Relaxed structures from a DFT study of interstitial H near the interface of amorphous HfO2 on amorphous SiO2

They can include metastable forms and reference structures, such as a clean host or a free molecule. Learned potentials proposed many of the starting structures, and made any amorphous part.

A periodic cell (HHf40O150Si35, charge -1), relaxed in r2SCAN:
226
Lattice="11 0 0 0 11 0 0 0 24.3671" pbc="T T T"
O 7.07 3.625 0.135
Si 8.097 2.362 0.228
Hf 8.036 7.336 0.16
Hf 3.355 10.755 0.203
O 1.215 3.282 0.575
O 0.858 8.694 0.631
Hf 4.355 7.571 0.841
O 7.116 1.221 0.929
Hf 10.618 4.623 1.149
O 9.36 2.812 1.186
O 6.252 8.055 1.194
O 1.672 0.261 1.297
O 9.062 8.709 1.39
Hf 10.865 10.384 1.396
O 8.746 5.846 1.534
Hf 7.319 10.089 1.459
O 3.537 9.291 1.83
O 4.036 0.894 1.852
O 9.072 0.125 2.023
Hf 2.28 2.108 2.055
O 0.683 5.867 2.28
O 3.473 6.696 2.437
O 4.206 3.38 2.509
Hf 5.698 1.952 2.689
O 5.886 10.796 2.913
O 0.212 1.409 2.957
O 7.412 3.002 3.009
O 0.215 9.125 3.025
Hf 9.281 1.876 3.144
Hf 7.934 4.961 3.242
Hf 1.648 7.62 3.19
O 9.851 4.134 3.272
O 7.559 9.111 3.285
O 1.578 3.474 3.405
Hf 9.352 8.262 3.402
Hf 3.772 10.454 3.471
O 6.006 5.493 3.642
Hf 4.03 5.085 3.661
O 2.598 1.011 3.914
Hf 0.423 4.984 4.337
O 8.196 0.577 4.375
O 8.372 6.658 4.361
O 10.941 7.088 4.4
O 2.791 8.756 4.42
O 5.379 1.693 4.616
O 2.225 5.987 4.579
Hf 6.711 10.075 4.841
Hf 1.153 1.959 4.975
O 10.025 2.301 5.19
O 4.721 10.168 5.198
O 3.909 3.883 5.313
O 9.282 9.082 5.303
O 6.174 8.154 5.449
O 7.674 4.414 5.464
O 4.497 6.285 5.571
O 0.312 0.143 5.681
Hf 6.559 6.204 5.721
O 1.303 3.864 5.819
O 10.211 5.289 6.045
Hf 9.223 0.323 6.083
Hf 4.142 8.365 6.112
Hf 9.844 7.289 6.213
Hf 4.471 2.192 6.324
O 2.45 1.632 6.608
Hf 9.123 3.6 6.588
Hf 2.783 5.146 6.581
O 7.315 10.629 6.699
O 8.389 1.819 7.148
O 8.07 6.793 7.072
O 0.487 8.019 7.116
Hf 0.849 10.061 7.23
O 2.801 9.713 7.315
O 3.171 7.016 7.443
O 4.896 0.551 7.519
O 5.934 2.876 7.577
O 9.821 10.286 7.757
O 3.444 3.679 7.93
O 5.095 8.732 7.88
O 0.014 3.039 8
O 1.285 5.484 8.03
O 5.852 5.756 8.046
Hf 6.777 0.966 8.218
Hf 1.846 2.237 8.492
O 8.806 4.225 8.498
O 0.906 0.453 8.679
Hf 1.683 7.389 8.786
Hf 4.035 10.331 8.935
Hf 7.81 6.03 8.953
Hf 5.127 3.991 9.232
Hf 10.843 4.617 9.237
O 9.815 6.485 9.236
Hf 4.901 7.354 9.321
O 3.345 1.27 9.5
O 8.454 1.107 9.626
O 3.188 8.481 9.641
O 0.444 8.928 9.567
O 6.09 10.435 9.574
Hf 10.101 10.789 9.726
O 6.932 7.583 9.8
O 3.801 5.771 9.917
O 5.986 2.194 10.03
O 6.879 4.628 10.185
O 1.41 3.519 10.266
Hf 7.998 2.911 10.54
O 1.084 6.255 10.5
O 9.067 9.247 10.629
O 9.864 3.689 10.883
Hf 10.433 7.67 10.888
O 4.013 3.628 11.01
Hf 7.056 9.336 10.977
O 10.863 0.885 11.127
O 5.107 8.319 11.279
O 3.88 10.572 11.263
Hf 4.196 1.654 11.402
Hf 2.596 5.043 11.456
Hf 0.288 2.6 11.9
O 9.008 6.614 11.879
O 7.363 10.897 12.089
Si 4.186 9.3 12.213
O 2.395 1.904 12.372
O 7.875 2.438 12.401
O 0.382 7.959 12.557
O 5.464 1.55 12.889
O 7.277 8.192 12.924
Si 7.035 1.178 13.006
O 1.016 4.345 12.962
O 3.458 5.9 13.013
O 2.965 8.71 13.091
Si 8.416 7.047 13.298
O 5.258 9.745 13.382
O 0.319 1.891 13.765
Si 1.863 1.468 13.89
O 7.684 5.882 14.133
Si 0.089 7.651 14.109
Si 6.186 8.644 14.109
O 2.056 10.901 14.056
O 9.617 4.212 14.231
O 9.476 7.81 14.265
Si 0.22 4.594 14.421
Si 4.297 6.056 14.383
O 5.355 7.304 14.36
O 7.536 0.857 14.499
Si 2.353 9.39 14.453
O 5.022 4.627 14.641
O 0.466 6.178 14.608
O 2.768 2.269 14.937
O 0.992 8.687 14.951
Si 8.388 4.807 15.143
O 7.083 9.312 15.258
O 3.415 9.361 15.676
Si 7.683 10.791 15.689
O 0.629 3.905 15.807
O 7.201 3.861 15.761
O 3.486 6.384 15.767
Si 5.585 3.982 16.03
O 9.206 10.74 16.23
O 9.136 5.571 16.343
O 4.835 2.591 16.416
Si 3.273 2.128 16.473
O 0.27 1.415 16.731
O 6.708 0.286 16.861
O 3.023 0.606 16.931
Si 3.337 10.056 17.146
Si 0.678 2.969 17.153
O 5.144 4.992 17.239
Si 4.249 6.354 17.212
Si 9.983 0.641 17.365
O 2.305 2.991 17.44
O 5.337 7.536 17.448
O 8.979 1.739 17.947
Si 8.999 5.91 17.919
O 4.692 10.041 17.958
O 7.76 6.907 18.079
O 2.354 9.172 18.079
Si 6.16 10.587 18.185
O 10.77 3.393 18.389
O 3.145 6.597 18.37
O 10.314 6.698 18.438
Si 6.502 7.713 18.575
O 6.984 9.261 18.623
O 10.423 10.655 18.592
O 8.678 4.627 18.766
Si 9.103 3.049 19.01
Si 2.631 7.956 19.126
O 6.166 0.655 19.369
H 7.654 2.795 19.357
Si 10.705 7.295 19.876
O 1.263 7.651 19.861
O 5.985 7.203 20.041
Si 9.935 10.269 20.084
O 9.881 8.656 20.213
O 3.695 8.383 20.294
O 8.498 10.896 20.441
O 9.577 2.781 20.64
Si 7.031 0.495 20.706
O 10.464 6.215 21.075
Si 4.779 7.474 21.096
O 10.97 10.872 21.184
O 7.061 1.892 21.467
O 4.004 6.132 21.581
O 6.221 10.462 21.637
Si 8.382 2.806 21.713
O 7.803 4.29 22.055
O 5.401 8.203 22.437
Si 0.427 0.315 22.65
O 0.984 1.849 22.634
Si 10.637 6.58 22.642
O 2.583 4.081 22.74
O 1.002 7.517 22.661
O 5.201 4.146 22.756
Si 3.883 5.087 22.829
Si 6.127 9.578 22.946
O 1.74 10.28 22.998
O 9.383 7.433 23.137
O 8.837 2.163 23.17
Si 6.696 4.555 23.206
Si 1.964 2.798 23.515
Si 1.595 8.673 23.579
O 10.759 5.339 23.698
O 6.769 6.074 23.686
O 3.193 8.612 23.844
O 7.512 9.331 23.765
O 10.456 10.967 23.871
O 3.099 1.815 24.137
O 5.271 10.328 24.119
O 3.875 5.924 24.204

A periodic cell (HHf40O150Si35, charge +1), relaxed in r2SCAN:
226
Lattice="11 0 0 0 11 0 0 0 24.3671" pbc="T T T"
O 7.054 3.706 0.005
Si 7.982 2.376 0.182
Hf 8.061 7.358 0.176
Hf 3.329 10.767 0.223
O 1.236 3.27 0.556
O 0.837 8.745 0.605
O 6.997 1.268 0.877
Hf 4.338 7.591 0.909
O 9.308 2.797 1.042
O 1.648 0.292 1.239
Hf 10.604 4.604 1.157
O 6.253 8.009 1.202
O 9.043 8.727 1.404
Hf 10.824 10.435 1.407
O 8.716 5.825 1.491
Hf 7.258 10.095 1.48
O 3.987 0.904 1.864
O 3.478 9.296 1.861
O 8.984 0.163 1.958
Hf 2.233 2.109 2.08
O 0.653 5.865 2.272
O 4.141 3.385 2.519
O 3.433 6.707 2.463
Hf 5.639 1.967 2.705
O 0.139 1.352 2.871
O 7.371 3.019 2.936
O 5.842 10.811 2.922
O 0.192 9.155 3.012
Hf 9.231 1.885 3.111
O 9.815 4.112 3.211
Hf 7.901 4.975 3.234
Hf 1.615 7.637 3.21
O 7.527 9.129 3.289
O 1.48 3.44 3.407
Hf 9.329 8.289 3.417
Hf 3.727 10.46 3.499
O 5.978 5.504 3.628
Hf 4.008 5.098 3.678
O 2.529 1.003 3.912
Hf 0.384 4.982 4.333
O 8.353 6.67 4.336
O 8.177 0.592 4.355
O 10.915 7.104 4.393
O 2.754 8.764 4.442
O 5.344 1.708 4.627
O 2.185 5.98 4.578
Hf 6.676 10.089 4.85
Hf 1.121 1.965 5.009
O 10.004 2.318 5.156
O 4.688 10.18 5.213
O 3.871 3.886 5.31
O 9.261 9.098 5.308
O 7.657 4.421 5.431
O 6.147 8.163 5.443
O 4.474 6.288 5.566
O 0.287 0.152 5.693
Hf 6.539 6.215 5.722
O 1.274 3.875 5.819
O 10.181 5.298 6.026
Hf 9.204 0.327 6.074
Hf 4.118 8.37 6.122
Hf 9.832 7.301 6.216
Hf 4.45 2.213 6.346
O 2.426 1.642 6.612
Hf 9.097 3.607 6.581
Hf 2.753 5.157 6.583
O 7.296 10.643 6.692
O 8.38 1.825 7.142
O 8.056 6.802 7.061
O 0.468 8.031 7.119
O 2.776 9.72 7.334
Hf 0.823 10.072 7.251
O 3.152 7.026 7.44
O 4.888 0.565 7.521
O 5.927 2.894 7.581
O 9.793 10.306 7.763
O 3.429 3.688 7.924
O 5.084 8.746 7.879
O 10.994 3.051 7.988
O 1.26 5.503 8.028
O 5.843 5.775 8.035
Hf 6.769 0.978 8.218
Hf 1.824 2.25 8.499
O 8.791 4.242 8.485
O 0.878 0.473 8.696
Hf 1.676 7.41 8.791
Hf 7.796 6.043 8.946
Hf 4.024 10.341 8.932
Hf 5.117 4.013 9.225
Hf 10.821 4.631 9.226
O 9.794 6.498 9.245
Hf 4.905 7.372 9.322
O 3.329 1.275 9.485
O 8.434 1.129 9.638
O 0.431 8.944 9.565
O 6.095 10.449 9.578
O 3.19 8.488 9.654
Hf 10.08 10.813 9.732
O 6.936 7.602 9.801
O 3.801 5.784 9.899
O 5.967 2.207 10.036
O 6.867 4.641 10.183
O 1.389 3.535 10.257
O 1.076 6.277 10.497
Hf 7.977 2.925 10.559
O 9.059 9.269 10.643
O 9.843 3.708 10.887
Hf 10.415 7.685 10.884
O 3.994 3.64 10.994
Hf 7.052 9.358 10.98
O 10.824 0.901 11.153
O 3.892 10.583 11.248
O 5.125 8.327 11.283
Hf 4.203 1.667 11.369
Hf 2.598 5.066 11.43
Hf 0.275 2.619 11.883
O 8.996 6.638 11.909
Si 4.181 9.305 12.191
O 7.341 10.894 12.153
O 2.376 1.891 12.318
O 7.847 2.448 12.425
O 0.353 7.965 12.566
O 5.426 1.567 12.899
O 1.041 4.367 12.946
Si 6.994 1.197 13.028
O 3.489 5.915 12.982
O 7.269 8.214 12.972
O 2.933 8.696 13.017
Si 8.409 7.07 13.326
O 5.216 9.746 13.399
Si 1.866 1.448 13.825
O 0.339 1.933 13.775
O 2.011 10.881 14.013
Si 0.065 7.657 14.112
Si 6.168 8.674 14.133
O 7.72 5.884 14.178
O 9.661 4.182 14.255
Si 4.322 6.052 14.348
O 9.46 7.829 14.311
Si 0.257 4.603 14.39
O 5.365 7.314 14.406
Si 2.322 9.365 14.375
O 7.441 0.926 14.564
O 5.068 4.622 14.587
O 0.438 6.183 14.62
O 2.816 2.205 14.875
O 0.982 8.683 14.948
Si 8.416 4.772 15.134
O 7.045 9.384 15.3
O 3.413 9.313 15.573
O 7.231 3.819 15.74
O 3.471 6.305 15.728
Si 7.663 10.856 15.723
O 0.731 3.932 15.785
Si 5.613 3.932 15.95
O 4.957 2.48 16.289
O 9.205 10.914 16.255
Si 3.402 2.031 16.364
O 9.142 5.444 16.417
O 0.299 1.484 16.826
O 3.089 0.545 16.892
O 6.823 0.287 17.035
Si 3.34 9.972 17.042
Si 0.907 2.994 17.075
O 5.094 4.862 17.204
Si 4.21 6.24 17.175
Si 10.016 0.687 17.429
O 2.504 2.955 17.357
O 5.323 7.397 17.429
O 4.73 9.883 17.796
Si 8.938 5.748 17.976
O 2.335 9.118 17.975
O 9.142 1.838 18.221
O 7.638 6.612 18.21
Si 6.158 10.403 18.179
O 3.103 6.522 18.327
O 0.16 3.526 18.429
O 10.211 6.555 18.528
Si 6.432 7.551 18.595
O 6.987 9.084 18.62
O 10.41 10.63 18.6
O 8.693 4.365 18.798
Si 9.705 3.138 19.016
Si 2.594 7.909 19.035
O 6.024 0.372 19.473
O 1.224 7.615 19.778
Si 10.681 7.242 19.903
O 5.886 7.099 20.055
Si 9.965 10.227 20.103
O 3.651 8.408 20.175
O 9.874 8.624 20.218
H 6.564 2.674 20.306
O 8.496 10.861 20.447
O 9.693 2.854 20.643
Si 7.044 0.426 20.685
O 7.191 2.135 20.814
O 10.469 6.184 21.116
Si 4.711 7.569 21.073
O 10.96 10.898 21.18
Si 8.48 2.939 21.679
O 3.915 6.305 21.69
O 7.82 4.362 21.943
O 6.362 10.98 22.036
O 5.419 8.525 22.198
O 0.994 1.874 22.6
O 5.232 4.254 22.569
Si 0.454 0.327 22.658
Si 10.664 6.58 22.683
O 1.039 7.496 22.662
O 2.616 4.111 22.756
Si 3.887 5.152 22.847
O 8.539 2.043 23.007
Si 6.148 9.712 23.021
O 1.748 10.275 22.968
Si 6.695 4.674 23.116
O 9.433 7.465 23.165
Si 2 2.8 23.504
O 6.795 6.198 23.514
Si 1.606 8.674 23.58
O 10.748 5.304 23.686
O 3.209 8.597 23.844
O 7.525 9.34 23.771
O 10.449 0.029 23.854
O 3.144 1.786 24.042
O 3.985 5.898 24.266
O 5.284 10.27 24.278

A periodic cell (HHf40O150Si35, charge -1), relaxed in r2SCAN:
226
Lattice="11 0 0 0 11 0 0 0 24.3671" pbc="T T T"
O 7 3.687 0.08
Si 7.963 2.372 0.189
Hf 8.036 7.348 0.162
Hf 3.307 10.749 0.213
O 1.195 3.243 0.566
O 0.783 8.728 0.576
O 6.991 1.255 0.925
Hf 4.336 7.599 0.894
O 9.282 2.801 1.079
Hf 10.586 4.609 1.137
O 6.248 8.006 1.248
O 1.643 0.25 1.266
O 9.03 8.713 1.41
Hf 10.808 10.409 1.4
O 8.724 5.82 1.499
Hf 7.245 10.073 1.482
O 3.981 0.886 1.866
O 3.434 9.267 1.877
O 8.983 0.145 1.98
Hf 2.216 2.079 2.073
O 0.666 5.844 2.27
O 4.164 3.378 2.524
O 3.462 6.701 2.47
Hf 5.648 1.952 2.695
O 0.148 1.353 2.877
O 5.832 10.787 2.929
O 7.372 3.008 2.984
O 0.204 9.13 3.007
Hf 9.239 1.875 3.112
O 9.827 4.106 3.227
Hf 7.917 4.963 3.236
Hf 1.643 7.627 3.209
O 7.546 9.138 3.316
O 1.506 3.42 3.42
Hf 9.339 8.278 3.421
Hf 3.729 10.444 3.5
O 6.001 5.5 3.646
Hf 4.036 5.089 3.677
O 2.535 0.985 3.921
Hf 0.408 4.968 4.324
O 8.368 6.662 4.341
O 8.19 0.589 4.375
O 10.939 7.088 4.392
O 2.764 8.745 4.462
O 5.36 1.682 4.63
O 2.213 5.966 4.574
Hf 6.68 10.102 4.863
Hf 1.145 1.957 5.029
O 10.03 2.307 5.171
O 4.689 10.171 5.222
O 3.902 3.878 5.315
O 9.305 9.086 5.319
O 7.68 4.421 5.458
O 6.17 8.166 5.458
O 4.502 6.282 5.578
O 0.318 0.143 5.725
Hf 6.57 6.216 5.739
O 1.3 3.871 5.825
O 10.211 5.287 6.023
Hf 9.23 0.317 6.086
Hf 4.141 8.363 6.138
Hf 9.873 7.291 6.22
Hf 4.478 2.204 6.352
O 2.456 1.649 6.63
Hf 9.128 3.605 6.594
Hf 2.779 5.149 6.587
O 7.32 10.64 6.704
O 8.096 6.806 7.071
O 0.502 8.021 7.127
O 8.41 1.821 7.154
Hf 0.846 10.06 7.291
O 3.175 7.018 7.443
O 2.803 9.719 7.356
O 4.921 0.561 7.534
O 5.956 2.893 7.581
O 9.815 10.317 7.79
O 3.465 3.692 7.935
O 5.112 8.739 7.89
O 0.032 3.05 8.007
O 1.295 5.493 8.033
O 5.893 5.781 8.043
Hf 6.799 0.985 8.239
Hf 1.862 2.255 8.533
O 8.834 4.251 8.491
O 0.91 0.48 8.718
Hf 1.718 7.396 8.81
Hf 7.847 6.053 8.964
Hf 4.066 10.335 8.954
Hf 5.158 4.018 9.234
O 9.852 6.505 9.236
Hf 10.867 4.629 9.251
Hf 4.954 7.374 9.349
O 3.367 1.266 9.497
O 8.474 1.147 9.65
O 0.479 8.951 9.554
O 6.132 10.449 9.589
O 3.23 8.479 9.666
O 6.985 7.619 9.802
Hf 10.113 10.849 9.757
O 3.861 5.785 9.919
O 6.015 2.213 10.034
O 6.909 4.65 10.193
O 1.422 3.533 10.28
O 1.13 6.271 10.509
Hf 8.012 2.931 10.595
O 9.113 9.296 10.665
O 9.874 3.732 10.907
Hf 10.46 7.693 10.885
O 4.04 3.632 10.984
Hf 7.1 9.365 11.018
O 10.863 0.951 11.162
O 5.166 8.335 11.292
O 3.925 10.577 11.263
Hf 4.228 1.662 11.395
Hf 2.677 5.062 11.498
Hf 0.304 2.657 11.947
O 9.004 6.68 11.855
O 7.363 10.926 12.139
Si 4.225 9.304 12.218
O 2.422 1.932 12.338
O 7.9 2.438 12.448
O 0.407 7.915 12.559
O 5.462 1.58 12.898
O 1.139 4.388 12.987
O 3.651 5.807 13.027
O 7.304 8.232 12.978
O 2.973 8.683 13.028
Si 7.025 1.207 13.07
Si 8.435 7.059 13.305
O 5.264 9.755 13.411
O 0.4 1.915 13.801
Si 1.944 1.478 13.862
O 2.133 10.905 13.979
O 9.759 4.215 14.147
O 7.769 5.849 14.097
Si 0.1 7.658 14.117
Si 6.204 8.671 14.162
O 9.495 7.819 14.278
Si 0.32 4.628 14.431
O 5.392 7.337 14.423
Si 2.358 9.379 14.38
Si 4.398 6.028 14.465
O 7.452 0.845 14.575
O 0.505 6.21 14.667
O 2.864 2.268 14.901
O 5.221 4.733 14.906
O 0.969 8.756 14.906
Si 8.412 4.644 15.016
O 7.079 9.349 15.336
O 7.301 3.571 15.351
O 3.399 9.301 15.603
O 3.372 6.415 15.676
O 0.717 3.921 15.828
Si 7.664 10.828 15.782
Si 5.775 3.937 16.307
O 9.209 10.9 16.284
Si 3.46 2.087 16.407
O 5.012 2.449 16.367
O 9.062 5.335 16.363
O 3.112 0.569 16.842
O 0.278 1.458 16.855
O 6.827 0.235 17.093
Si 0.892 2.964 17.122
Si 3.327 10.011 17.052
Si 3.966 6.206 17.192
O 4.548 4.744 17.319
O 2.473 2.911 17.404
Si 9.99 0.683 17.475
H 6.685 4.097 17.455
O 5.178 7.285 17.457
O 4.712 9.835 17.783
Si 8.869 5.704 17.915
O 2.265 9.265 18.015
O 7.548 6.544 18.145
O 9.123 1.837 18.25
Si 6.131 10.349 18.227
O 2.831 6.641 18.274
O 0.146 3.486 18.477
O 10.116 6.593 18.464
Si 6.337 7.468 18.557
O 6.932 8.987 18.576
O 10.35 10.608 18.643
O 8.727 4.391 18.843
Si 2.459 8.015 19.04
Si 9.675 3.128 19.075
O 5.934 0.264 19.527
O 1.068 7.791 19.776
Si 10.561 7.271 19.855
O 5.816 7.078 20.053
Si 9.827 10.207 20.125
O 3.557 8.396 20.198
O 9.698 8.6 20.231
O 8.377 10.825 20.453
Si 6.964 0.543 20.711
O 9.647 2.853 20.693
O 7.141 2.131 20.84
O 10.44 6.189 21.073
Si 4.647 7.557 21.06
O 10.858 10.841 21.212
Si 8.331 2.867 21.641
O 3.864 6.293 21.705
O 7.808 4.345 22.034
O 6.298 10.982 22.067
O 5.365 8.496 22.211
Si 0.398 0.317 22.647
O 0.97 1.854 22.593
Si 10.642 6.564 22.639
O 1.013 7.489 22.639
O 5.182 4.247 22.652
O 2.573 4.103 22.779
Si 3.846 5.149 22.864
Si 6.112 9.703 23.001
O 1.707 10.273 22.963
O 8.519 2.051 23.052
Si 6.665 4.639 23.156
O 9.406 7.43 23.155
Si 1.958 2.785 23.503
O 6.744 6.167 23.594
Si 1.567 8.668 23.558
O 10.755 5.308 23.675
O 7.486 9.311 23.774
O 10.43 0.042 23.882
O 3.167 8.607 23.852
O 3.096 1.775 24.074
O 3.908 5.918 24.28
O 5.256 10.21 24.309

A periodic cell (HHf40O150Si35, net moment 1 μB), relaxed in r2SCAN:
226
Lattice="11 0 0 0 11 0 0 0 24.3671" pbc="T T T"
O 7.049 3.719 0.069
Si 8 2.397 0.181
Hf 8.054 7.376 0.154
Hf 3.335 10.786 0.211
O 1.224 3.288 0.558
O 0.826 8.757 0.58
O 7.024 1.284 0.916
Hf 4.348 7.623 0.894
O 9.316 2.821 1.075
Hf 10.611 4.63 1.148
O 6.261 8.032 1.22
O 1.659 0.294 1.26
O 9.053 8.74 1.399
Hf 10.835 10.434 1.389
O 8.733 5.853 1.494
Hf 7.271 10.108 1.472
O 4.003 0.918 1.859
O 3.464 9.306 1.863
O 9.012 0.168 1.974
Hf 2.247 2.126 2.062
O 0.669 5.885 2.277
O 4.17 3.402 2.512
O 3.458 6.729 2.465
Hf 5.664 1.979 2.689
O 0.167 1.4 2.895
O 5.848 10.817 2.921
O 7.385 3.037 2.969
O 0.21 9.158 3.004
Hf 9.246 1.901 3.103
O 9.829 4.14 3.225
Hf 7.916 4.993 3.215
Hf 1.639 7.652 3.205
O 7.548 9.15 3.293
O 1.52 3.473 3.401
Hf 9.344 8.299 3.405
Hf 3.739 10.478 3.49
O 5.993 5.522 3.63
Hf 4.023 5.111 3.667
O 2.554 1.028 3.91
Hf 0.402 5.003 4.327
O 8.363 6.684 4.335
O 8.184 0.61 4.357
O 10.931 7.119 4.396
O 2.764 8.78 4.451
O 5.365 1.714 4.621
O 2.206 5.998 4.58
Hf 6.685 10.112 4.843
Hf 1.132 1.986 4.988
O 10.012 2.333 5.161
O 4.696 10.196 5.211
O 3.893 3.902 5.31
O 9.284 9.111 5.304
O 7.662 4.439 5.441
O 6.16 8.184 5.44
O 4.492 6.305 5.567
O 0.301 0.17 5.68
Hf 6.556 6.234 5.706
O 1.289 3.89 5.815
O 10.195 5.313 6.027
Hf 9.216 0.346 6.068
Hf 4.133 8.384 6.118
Hf 9.844 7.317 6.21
Hf 4.465 2.22 6.332
O 2.44 1.655 6.604
Hf 9.105 3.625 6.571
Hf 2.769 5.171 6.577
O 7.31 10.657 6.691
O 8.392 1.84 7.144
O 8.067 6.817 7.06
O 0.479 8.048 7.121
Hf 0.839 10.089 7.233
O 2.79 9.732 7.334
O 3.165 7.039 7.44
O 4.9 0.576 7.522
O 5.936 2.903 7.579
O 9.812 10.321 7.757
O 3.44 3.702 7.925
O 5.096 8.758 7.88
O 0.012 3.061 7.991
O 1.272 5.516 8.024
O 5.852 5.784 8.044
Hf 6.782 0.99 8.216
Hf 1.841 2.261 8.489
O 8.807 4.256 8.48
O 0.897 0.479 8.686
Hf 1.686 7.423 8.789
Hf 7.807 6.051 8.942
Hf 4.037 10.351 8.932
Hf 5.128 4.021 9.223
Hf 10.836 4.641 9.223
O 9.806 6.508 9.245
Hf 4.916 7.381 9.32
O 3.341 1.286 9.486
O 8.447 1.135 9.637
O 0.44 8.954 9.574
O 6.108 10.459 9.58
O 3.199 8.498 9.653
Hf 10.099 10.816 9.726
O 6.949 7.612 9.801
O 3.812 5.795 9.904
O 5.98 2.216 10.034
O 6.882 4.647 10.182
O 1.402 3.548 10.258
O 1.088 6.285 10.495
Hf 7.988 2.929 10.561
O 9.07 9.279 10.643
O 9.853 3.718 10.884
Hf 10.424 7.69 10.886
O 4.007 3.649 10.996
Hf 7.063 9.367 10.985
O 10.842 0.915 11.14
O 3.903 10.591 11.246
O 5.135 8.335 11.279
Hf 4.208 1.676 11.372
Hf 2.609 5.076 11.434
Hf 0.287 2.632 11.881
O 8.995 6.65 11.901
Si 4.191 9.311 12.19
O 7.355 10.902 12.157
O 2.384 1.898 12.321
O 7.859 2.452 12.426
O 0.364 7.948 12.568
O 5.438 1.573 12.893
Si 7.005 1.203 13.037
O 1.053 4.37 12.954
O 3.502 5.923 12.983
O 7.277 8.225 12.976
O 2.939 8.704 13.009
Si 8.412 7.073 13.324
O 5.226 9.754 13.395
Si 1.866 1.45 13.827
O 0.34 1.938 13.767
O 1.996 10.878 13.994
Si 0.074 7.646 14.117
Si 6.176 8.687 14.142
O 9.667 4.186 14.245
O 7.725 5.882 14.166
O 9.469 7.823 14.307
Si 0.264 4.595 14.403
Si 4.334 6.058 14.355
O 5.372 7.325 14.404
Si 2.325 9.369 14.37
O 7.443 0.936 14.572
O 5.082 4.63 14.585
O 0.451 6.177 14.63
O 2.816 2.196 14.879
O 0.989 8.68 14.944
Si 8.425 4.777 15.133
O 7.052 9.402 15.3
O 3.418 9.326 15.559
O 7.241 3.825 15.734
O 3.478 6.308 15.728
Si 7.666 10.874 15.747
O 0.725 3.918 15.796
Si 5.622 3.932 15.952
O 4.961 2.479 16.268
O 9.213 10.928 16.256
Si 3.408 2.031 16.371
O 9.16 5.46 16.399
O 0.31 1.473 16.838
O 3.103 0.544 16.895
Si 3.368 9.972 17.039
O 6.833 0.308 17.054
Si 0.904 2.986 17.099
O 5.091 4.855 17.198
Si 4.215 6.234 17.18
O 2.508 2.958 17.355
O 5.326 7.387 17.425
Si 10.017 0.691 17.451
O 4.77 9.866 17.752
Si 8.952 5.749 17.966
O 2.362 9.114 17.968
O 9.156 1.844 18.233
O 7.638 6.597 18.178
Si 6.177 10.41 18.204
O 3.106 6.517 18.329
O 0.166 3.513 18.451
O 10.216 6.578 18.513
Si 6.454 7.558 18.575
O 7.029 9.075 18.553
O 10.398 10.619 18.61
O 8.719 4.376 18.776
Si 2.609 7.91 19.036
Si 9.699 3.138 19.058
O 5.984 0.309 19.509
H 4.293 3.594 19.846
O 1.232 7.624 19.766
Si 10.688 7.254 19.894
O 5.916 7.138 20.048
Si 9.906 10.232 20.11
O 3.663 8.407 20.178
O 9.882 8.623 20.231
O 8.429 10.8 20.427
Si 7.031 0.552 20.694
O 9.695 2.898 20.675
O 7.22 2.139 20.806
O 10.488 6.188 21.104
Si 4.738 7.581 21.072
O 10.912 10.914 21.186
Si 8.381 2.893 21.634
O 3.95 6.307 21.685
O 6.353 0.006 22.044
O 7.837 4.365 22.008
O 5.425 8.525 22.221
Si 0.434 0.356 22.642
O 0.998 1.894 22.593
O 1.039 7.529 22.637
O 5.219 4.252 22.654
Si 10.672 6.598 22.665
O 2.606 4.139 22.763
Si 3.891 5.169 22.856
O 8.563 2.079 23.043
Si 6.155 9.747 23.003
O 1.739 10.308 22.956
Si 6.704 4.661 23.143
O 9.43 7.469 23.15
Si 1.989 2.827 23.499
O 6.78 6.193 23.56
Si 1.603 8.705 23.556
O 10.782 5.346 23.698
O 3.204 8.64 23.838
O 7.523 9.356 23.778
O 10.456 0.059 23.864
O 3.123 1.819 24.078
O 3.94 5.946 24.265
O 5.287 10.272 24.29
